Relaxed surfaces of SiSn4Te5 (P1)

Miller indices refer to the conventional cell with roughly a = 7.6 Å, b = 7.8 Å, c = 6.3 Å, alpha = 65.0°, beta = 65.4°, gamma = 79.4°. A slab's termination, or an adsorbate's site, needn't be the most stable one. Unless it was free, the lattice is the bulk crystal's, which may come from another functional.

A (112) slab (4 Si, 16 Sn and 20 Te atoms), relaxed in r2SCAN+rVV10 with the first 20 atoms held:
40
Lattice="9.8551 0 0 -0.1326 9.9552 0 0 0 24.1554" pbc="T T F"
Te 4.971 4.784 10.288
Te 7.059 0.804 10.426
Te 1.026 2.72 10.431
Sn 2.042 5.598 10.514
Te 8.917 6.957 10.462
Sn 5.952 7.687 10.543
Te 2.779 8.82 10.479
Sn 4.127 1.694 10.562
Sn 8.005 3.68 10.576
Si 0.091 9.555 10.72
Te 0.021 9.685 13.436
Te 4.1 1.903 13.61
Te 7.817 3.765 13.626
Te 2.109 5.705 13.574
Te 5.931 7.621 13.579
Sn 7.08 0.544 13.662
Sn 1.135 2.633 13.691
Sn 9.033 6.595 13.709
Sn 3.055 8.581 13.724
Si 5.129 4.501 13.867
Sn 7.115 0.545 7.463
Te 4.089 1.97 7.478
Sn 1.163 2.59 7.483
Te 7.773 3.848 7.515
Te 2.02 5.786 7.459
Sn 9.003 6.614 7.477
Te 5.883 7.727 7.503
Sn 3.029 8.573 7.501
Si 5.133 4.502 7.633
Te -0.019 9.762 7.737
Si 0.156 9.452 16.275
Te 5.014 4.719 16.536
Sn 6.068 7.608 16.549
Sn 4.178 1.545 16.605
Sn 8.107 3.52 16.61
Sn 2.099 5.471 16.553
Te 7.078 0.741 16.724
Te 1.071 2.651 16.704
Te 8.983 6.973 16.729
Te 2.738 8.772 16.718

A (111) slab (3 Si, 12 Sn and 15 Te atoms), relaxed in r2SCAN+rVV10 with the first 13 atoms held:
30
Lattice="7.6151 0 0 1.2668 7.5381 0 0 0 29.5814" pbc="T T F"
Sn 5.086 7.3 11.431
Te 2.55 2.522 11.681
Sn 1.187 5.341 12.52
Te 6.361 0.573 12.917
Sn 4.969 3.456 13.581
Te 3.709 6.228 13.948
Si 1.151 1.55 14.846
Te 7.607 4.089 15.041
Sn 6.266 7.107 15.707
Te 3.592 2.261 16.033
Sn 2.526 5.259 16.811
Te 7.605 0.481 17.061
Sn 6.241 3.3 17.9
Sn 3.817 7.443 7.29
Te 1.45 2.546 7.663
Sn 7.42 5.544 8.289
Te 5.006 0.728 8.648
Si 3.445 3.416 9.286
Te 2.421 6.095 9.609
Sn 7.585 1.702 10.237
Te 6.281 4.362 10.712
Te 5.017 6.036 18.363
Sn 2.351 1.402 19.016
Te 1.13 4.162 19.364
Si 7.637 7.168 20.187
Te 5.16 2.097 20.523
Sn 3.854 5.261 20.998
Te 1.059 0.226 21.437
Sn 7.427 3.452 21.927
Te 6.362 6.152 22.314

A (011) slab (3 Si, 12 Sn and 15 Te atoms), relaxed in r2SCAN+rVV10 with the first 13 atoms held:
30
Lattice="7.659 0 0 -1.1728 7.5533 0 0 0 29.5289" pbc="T T F"
Sn 0.389 4.255 11.462
Te 5.366 2.501 11.712
Sn 2.938 0.777 12.479
Te -0.923 6.607 12.93
Sn 4.305 4.92 13.59
Te 1.522 3.007 14.011
Si 6.925 1.538 14.804
Te 3.07 7.297 15.018
Sn 0.566 5.672 15.659
Te 5.621 3.675 16.052
Sn 3.023 2.197 16.801
Te 0.341 0.443 17.05
Sn 4.399 6.273 17.817
Sn 0.211 2.841 7.281
Te 5.405 1.346 7.675
Sn 1.601 6.849 8.334
Te 6.651 5.112 8.652
Si 4.47 3.33 9.295
Te 1.685 1.717 9.628
Sn 6.639 0.13 10.246
Te 2.938 5.867 10.721
Te 1.775 4.515 18.305
Sn 6.847 2.702 18.996
Te 4.254 0.984 19.331
Si 0.292 6.955 20.156
Te 5.681 5.339 20.462
Sn 2.741 3.531 20.936
Te 0.495 1.569 21.417
Sn 4.001 7.349 21.877
Te 1.481 5.854 22.279

A (1-10) slab (3 Si, 12 Sn and 15 Te atoms), relaxed in r2SCAN+rVV10 with the first 10 atoms held:
30
Lattice="6.2983 0 0 -0.2445 9.9531 0 0 0 28.1032" pbc="T T F"
Sn 2.986 8.902 12.067
Te 6.03 9.064 12.295
Te 2.893 6.035 13.049
Sn 6.134 5.854 13.075
Sn 3.071 2.98 14.065
Te 6.106 2.988 14.129
Si -0.083 9.84 14.976
Te 2.873 0.084 15.081
Sn 2.965 6.967 15.97
Te 6.007 7.25 16.037
Sn -0.006 3.995 7.338
Te 2.938 4.257 7.426
Te 6.105 1.208 8.113
Sn 3.112 1.389 8.214
Te 2.854 7.851 9.186
Sn -0.053 8.064 9.406
Si 3.082 5.203 9.956
Te 5.91 5.115 10.086
Sn -0.046 1.998 11.131
Te 2.985 2.093 11.061
Sn -0.089 4.026 17.089
Te 2.944 4.067 17.073
Te 6.114 1.076 17.906
Sn 3.043 0.859 18.132
Sn -0.113 7.974 18.929
Te 2.772 7.987 19.026
Si 3.158 4.73 19.731
Te 5.859 4.941 20.002
Sn 0.012 2.093 20.701
Te 2.907 2.336 20.832
